Relaxed structures: Fm-3m CsF(100) on F-43m ZnTe(100)

2 cells of CsF(100) on 2 of ZnTe(100), with [010] along [001]; the film is strained by +2.3% and +2.3% in the plane and −0.7% along its normal. The learned potential PET-MAD placed the film on the substrate, for up to three pairs of terminations. DFT then relaxed up to 6 Å on each side of the interface, with the rest of the substrate held and the rest of the film rigid, and the same atoms of each slab alone.

The interface (14 Cs, 14 F, 12 Te and 12 Zn atoms), relaxed in r2SCAN+rVV10:
52
Lattice="4.303 4.303 0 -4.303 4.303 0 0 0 50.4" pbc="T T F"
Zn -0.003 0.005 6.946
Te 0.002 2.439 6.994
Te 0.004 6.177 6.99
Zn -2.15 2.154 8.585
Zn -2.147 6.455 8.583
Te -2.165 4.304 10.121
Te 2.165 4.303 10.12
Zn 0 0 11.645
Zn 0 4.303 11.645
Te 0 2.151 13.166
Te 0 6.455 13.166
Zn -2.151 2.151 14.688
Zn 2.151 2.151 14.688
Te -2.151 4.303 16.209
Te 2.151 4.303 16.209
Zn 0 0 17.73
Zn 0 4.303 17.73
Te -0.002 2.159 19.249
Te -0.001 6.446 19.248
Zn 2.15 2.15 20.765
Zn 2.149 6.451 20.766
Te -2.376 4.301 22.331
Te 2.371 4.3 22.333
Zn -0.003 4.299 23.134
F -0.006 4.296 25.149
Cs 2.14 2.143 25.583
Cs 2.144 6.448 25.582
F 4.274 4.294 25.956
F -2.151 2.159 28.609
Cs 0.003 4.304 28.581
F -2.153 6.45 28.606
Cs 4.301 4.301 28.677
Cs -2.143 2.148 31.573
F -4.294 4.3 31.573
F 0.009 4.3 31.573
Cs -2.143 6.451 31.573
F -2.143 2.148 34.527
Cs -4.294 4.3 34.527
Cs 0.009 4.3 34.527
F -2.143 6.451 34.527
Cs -2.143 2.148 37.481
F -4.294 4.3 37.481
F 0.009 4.3 37.481
Cs -2.143 6.451 37.481
Cs -4.285 4.309 40.442
Cs 0.018 4.309 40.442
F -2.15 2.152 40.496
F -2.15 6.455 40.496
F -4.299 4.298 43.323
F 0.004 4.298 43.323
Cs -2.144 2.149 43.418
Cs -2.144 6.452 43.418

The strained slab of Fm-3m CsF(100) alone (14 Cs and 14 F atoms), relaxed in r2SCAN+rVV10:
28
Lattice="4.303 4.303 0 -4.303 4.303 0 0 0 32" pbc="T T F"
Cs -2.144 2.156 7.096
Cs -2.143 6.461 7.098
F -4.295 4.308 7.197
F 0.004 4.311 7.194
F -2.151 2.152 10.022
F 2.157 2.159 10.021
Cs -4.289 4.303 10.088
Cs 0.003 4.299 10.084
Cs -2.139 2.148 13.059
F -4.29 4.3 13.059
F 0.013 4.3 13.059
Cs -2.139 6.451 13.059
F -2.139 2.148 16.013
Cs -4.29 4.3 16.013
Cs 0.013 4.3 16.013
F -2.139 6.451 16.013
Cs -2.139 2.148 18.967
F -4.29 4.3 18.967
F 0.013 4.3 18.967
Cs -2.139 6.451 18.967
Cs -4.281 4.308 21.928
Cs 0.022 4.308 21.928
F -2.146 2.151 21.983
F -2.146 6.455 21.983
F -4.295 4.298 24.809
F 0.008 4.298 24.809
Cs -2.141 2.149 24.904
Cs -2.141 6.452 24.904

The interface (14 Cs, 14 F, 12 Te and 12 Zn atoms), relaxed in r2SCAN+rVV10:
52
Lattice="4.303 4.303 0 -4.303 4.303 0 0 0 53.76" pbc="T T F"
Te 0.006 6.438 7.125
Zn -1.569 6.461 9.052
Zn 1.576 6.464 9.056
Te -2.152 4.312 10.447
Te 2.153 4.307 10.445
Zn 0 0.021 11.986
Zn 0.001 4.281 11.983
Te 0 2.151 13.497
Te 0 6.455 13.497
Zn -2.151 2.151 15.019
Zn 2.151 2.151 15.019
Te -2.151 4.303 16.54
Te 2.151 4.303 16.54
Zn 0 0 18.061
Zn 0 4.303 18.061
Te 0 2.151 19.583
Te 0 6.455 19.583
Zn -2.126 6.458 21.098
Zn 2.126 6.458 21.099
Te -2.155 4.308 22.64
Te 2.153 4.307 22.64
Zn -0.001 0.656 24.023
Zn -0.001 3.672 24.016
Te -0.012 2.17 26.015
Cs -2.174 4.39 28.825
Cs 2.117 4.388 28.821
F -0.029 2.236 28.948
F -0.026 6.539 28.921
Cs -0.045 2.277 31.808
F -2.195 4.431 31.763
F 2.106 4.429 31.761
Cs -0.042 6.581 31.788
F -0.04 2.29 34.739
Cs -2.191 4.441 34.739
Cs 2.112 4.441 34.739
F -0.04 6.593 34.739
Cs -0.04 2.29 37.693
F -2.191 4.441 37.693
F 2.112 4.441 37.693
Cs -0.04 6.593 37.693
F -0.04 2.29 40.646
Cs -2.191 4.441 40.646
Cs 2.112 4.441 40.646
F -0.04 6.593 40.646
Cs -0.031 2.299 43.607
Cs -0.031 6.602 43.607
F -2.198 4.445 43.662
F 2.105 4.445 43.662
F -0.044 2.288 46.489
F -0.044 6.591 46.489
Cs -2.193 4.442 46.583
Cs 2.11 4.442 46.583
